Relaxed structures from a DFT study of the gas-phase ligand exchange Ru(dmpd)2 + Al(CH3)3 → Ru(dmpd)(CH3) + Al(dmpd)(CH3)2; dmpd: 2,4-dimethylpentadienyl

They can include metastable forms and fragments. Learned potentials proposed many of the starting structures.

The reactants' complex (1 Al, 17 C, 31 H and 1 Ru atoms, singlet), relaxed in ωB97X-D3(BJ):
50
pbc="F F F"
Ru -0.113 -0.731 1.194
C -0.43 -2.468 2.418
H -0.822 -3.381 1.958
H -0.94 -2.203 3.342
C 0.984 -2.285 2.261
C 1.814 -3.388 1.641
H 2.232 -4.015 2.445
H 2.651 -3.002 1.041
H 1.192 -4.035 1.008
C 1.633 -1.037 2.496
H 2.686 -0.977 2.201
C 0.979 0.203 2.799
C -0.406 0.227 3.131
H -0.86 1.222 3.18
H -0.819 -0.472 3.857
C 1.773 1.482 2.654
H 2.221 1.759 3.623
H 2.583 1.385 1.917
H 1.117 2.309 2.347
C 0.101 -1.746 -0.72
H -0.86 -1.886 -1.211
H 0.761 -2.616 -0.798
C 0.756 -0.481 -0.744
C 2.245 -0.367 -0.97
H 2.665 0.531 -0.494
H 2.753 -1.251 -0.56
H 2.466 -0.324 -2.046
C 0.012 0.723 -0.449
H 0.584 1.655 -0.421
C -1.295 0.771 0.158
C -2.089 -0.396 0.39
H -2.931 -0.241 1.072
H -2.297 -1.114 -0.398
C -1.74 2.097 0.729
H -2.358 2.619 -0.016
H -2.358 1.939 1.623
H -0.895 2.751 0.988
Al -0.924 1.177 -2.879
C -2.43 -0.06 -3.087
H -2.148 -1.123 -3.017
H -3.252 0.125 -2.377
H -2.845 0.084 -4.103
C -1.285 3.082 -2.544
H -1.174 3.618 -3.506
H -0.577 3.559 -1.845
H -2.306 3.291 -2.183
C 0.739 0.796 -3.85
H 1.609 1.365 -3.482
H 1.008 -0.273 -3.87
H 0.589 1.105 -4.901

An intermediate (1 Al, 17 C, 31 H and 1 Ru atoms, singlet), relaxed in ωB97X-D3(BJ):
50
pbc="F F F"
Ru 0.1 0.027 0.278
C 1.389 -1.376 1.377
H 1.991 -2.117 0.841
H 0.753 -1.801 2.15
C 1.957 -0.085 1.469
C 3.363 0.144 0.963
H 4.073 -0.038 1.787
H 3.52 1.17 0.599
H 3.603 -0.558 0.152
C 1.204 1.075 1.853
H 1.72 2.035 1.766
C -0.2 1.132 2.083
C -0.991 -0.072 2.241
H -2.043 0.166 2.472
H -0.615 -0.848 2.914
C -0.871 2.471 2.274
H -1.815 2.511 1.71
H -1.114 2.608 3.34
H -0.233 3.307 1.961
C 0.487 0.033 -3.811
H -0.224 0.863 -3.843
H 0.565 -0.602 -4.699
C 1.239 -0.2 -2.725
C 2.253 -1.317 -2.681
H 2.04 -1.992 -1.837
H 2.263 -1.903 -3.612
H 3.265 -0.907 -2.52
C 1.196 0.64 -1.498
H 2.207 0.993 -1.256
C 0.182 1.602 -1.151
C -1.173 1.174 -1.061
H -1.9 1.898 -0.676
H -1.587 0.476 -1.79
C 0.578 3.016 -0.798
H 0.652 3.592 -1.736
H -0.169 3.514 -0.166
H 1.562 3.063 -0.31
Al -1.989 -1.292 0.7
C -0.648 -1.739 -0.895
H -0.121 -2.663 -0.624
H -1.704 -2.062 -1.092
H -0.367 -1.441 -1.906
C -2.088 -2.997 1.677
H -2.625 -2.881 2.636
H -1.101 -3.433 1.907
H -2.647 -3.756 1.1
C -3.712 -0.483 0.19
H -3.802 0.564 0.529
H -3.864 -0.467 -0.903
H -4.561 -1.039 0.623
